Relaxed point defects in Ni2Pt7 (P-31m)

Each is one defect in a periodic cell, named by the atoms that it adds and removes. Nearby atoms may have rearranged, and its site needn't be the most stable one. Unless it was free, the lattice is the bulk crystal's, which may come from another functional.

One Ni vacancy (Ni15Pt56, net moment 2 μB), relaxed in r2SCAN:
71
Lattice="4.7651 -8.2535 0 -9.5303 0 0 0 0 -13.3283" pbc="T T T"
Pt 1.616 -8.252 -11.19
Pt -3.16 -8.244 -11.193
Pt -0.809 -6.855 -11.19
Pt -5.562 -6.85 -11.201
Pt -3.2 -5.519 -11.201
Pt 1.588 -5.522 -11.193
Pt -5.534 -4.138 -11.201
Pt -0.773 -4.128 -11.19
Pt -7.951 -2.732 -11.19
Pt -3.194 -2.741 -11.193
Pt -5.572 -1.4 -11.19
Pt -0.806 -1.393 -11.19
Pt -1.613 -8.252 -8.81
Pt -3.96 -6.856 -8.812
Pt 0.808 -6.857 -8.81
Pt -6.34 -5.523 -8.812
Pt -1.574 -5.525 -8.804
Pt -3.995 -4.128 -8.812
Pt 0.773 -4.126 -8.81
Pt -6.341 -2.728 -8.804
Pt -1.577 -2.733 -8.81
Pt -3.96 -1.398 -8.81
Pt 0.804 -1.395 -8.81
Pt -1.615 -0.001 -8.804
Pt -4.765 -8.252 -6.664
Ni -2.383 -6.878 -6.664
Ni 2.383 -6.878 -6.664
Ni -4.765 -5.502 -6.664
Ni 0 -5.505 -6.664
Pt -7.146 -4.128 -6.664
Pt -2.384 -4.128 -6.664
Ni -4.765 -2.752 -6.664
Ni 0 -2.751 -6.664
Ni -7.146 -1.374 -6.664
Ni -2.385 -1.374 -6.664
Pt -4.765 0 -6.664
Pt 1.613 -8.252 -4.518
Pt -5.57 -6.856 -4.517
Pt -0.808 -6.857 -4.518
Pt -3.19 -5.523 -4.517
Pt 1.574 -5.525 -4.525
Pt -5.535 -4.128 -4.517
Pt -0.773 -4.126 -4.518
Pt -3.189 -2.728 -4.525
Pt 1.577 -2.733 -4.518
Pt -5.57 -1.398 -4.518
Pt -0.804 -1.395 -4.518
Pt -7.915 -0.001 -4.525
Pt -1.616 -8.252 -2.138
Pt 3.16 -8.244 -2.136
Pt 0.809 -6.855 -2.138
Pt -3.968 -6.85 -2.127
Pt -6.331 -5.519 -2.127
Pt -1.588 -5.522 -2.136
Pt -3.997 -4.138 -2.127
Pt 0.773 -4.128 -2.138
Pt -6.337 -2.741 -2.136
Pt -1.579 -2.732 -2.138
Pt -8.724 -1.393 -2.138
Pt -3.958 -1.4 -2.138
Pt -4.765 -8.226 0
Ni -2.415 -6.859 0
Ni 2.415 -6.859 0
Ni 0 -5.502 0
Pt -7.124 -4.141 0
Pt -2.407 -4.141 0
Ni -4.765 -2.789 0
Ni 0 -2.751 0
Ni -7.148 -1.376 0
Ni -2.382 -1.376 0
Pt -4.765 0 0

One Pt vacancy (Ni16Pt55, net moment 0.9 μB), relaxed in r2SCAN:
71
Lattice="4.7651 -8.2535 0 -9.5303 0 0 0 0 -13.3283" pbc="T T T"
Pt 3.981 -6.896 -11.28
Pt -0.784 -1.358 -11.28
Pt -7.963 0 -11.28
Pt -0.815 -6.862 -11.187
Pt -3.198 -5.539 -11.201
Pt 1.586 -5.528 -11.187
Pt -5.535 -4.137 -11.187
Pt -0.77 -4.116 -11.187
Pt -3.18 -2.725 -11.187
Pt 1.567 -2.714 -11.201
Pt -5.58 -1.391 -11.187
Pt -3.134 0 -11.201
Pt -3.964 -6.866 -8.829
Pt 0.814 -6.856 -8.811
Pt -1.579 -5.53 -8.811
Pt 3.185 -5.516 -8.802
Pt -3.999 -4.133 -8.811
Pt 0.766 -4.121 -8.811
Pt -6.345 -2.723 -8.811
Pt -1.58 -2.738 -8.802
Pt -3.951 -1.397 -8.811
Pt 0.801 -1.387 -8.829
Pt -6.369 0 -8.802
Pt -1.602 0 -8.829
Ni -2.392 -6.883 -6.664
Ni 2.392 -6.883 -6.664
Ni -4.765 -5.514 -6.664
Ni 0 -5.502 -6.664
Pt -2.383 -4.127 -6.664
Pt 2.383 -4.127 -6.664
Ni -4.765 -2.751 -6.664
Ni 0 -2.74 -6.664
Ni -7.157 -1.37 -6.664
Ni -2.373 -1.37 -6.664
Pt -4.765 0 -6.664
Pt 0 0 -6.664
Pt -0.814 -6.856 -4.518
Pt 3.964 -6.866 -4.499
Pt -3.185 -5.516 -4.527
Pt 1.579 -5.53 -4.518
Pt -5.531 -4.133 -4.518
Pt -0.766 -4.121 -4.518
Pt -3.186 -2.723 -4.518
Pt 1.58 -2.738 -4.527
Pt -5.579 -1.397 -4.518
Pt -0.801 -1.387 -4.499
Pt -7.929 0 -4.499
Pt -3.161 0 -4.527
Pt 0.815 -6.862 -2.142
Pt -1.586 -5.528 -2.142
Pt 3.198 -5.539 -2.128
Pt -3.995 -4.137 -2.142
Pt 0.77 -4.116 -2.142
Pt -6.351 -2.725 -2.142
Pt -1.567 -2.714 -2.128
Pt -3.95 -1.391 -2.142
Pt -6.396 0 -2.128
Pt -3.981 -6.896 -2.048
Pt 0.784 -1.358 -2.048
Pt -1.568 0 -2.048
Ni -2.405 -6.891 0
Ni 2.405 -6.891 0
Ni -4.765 -5.529 0
Ni 0 -5.502 0
Pt -2.383 -4.127 0
Pt 2.383 -4.127 0
Ni -4.765 -2.751 0
Ni 0 -2.725 0
Ni -7.171 -1.362 0
Ni -2.36 -1.362 0
Pt -4.765 0 0
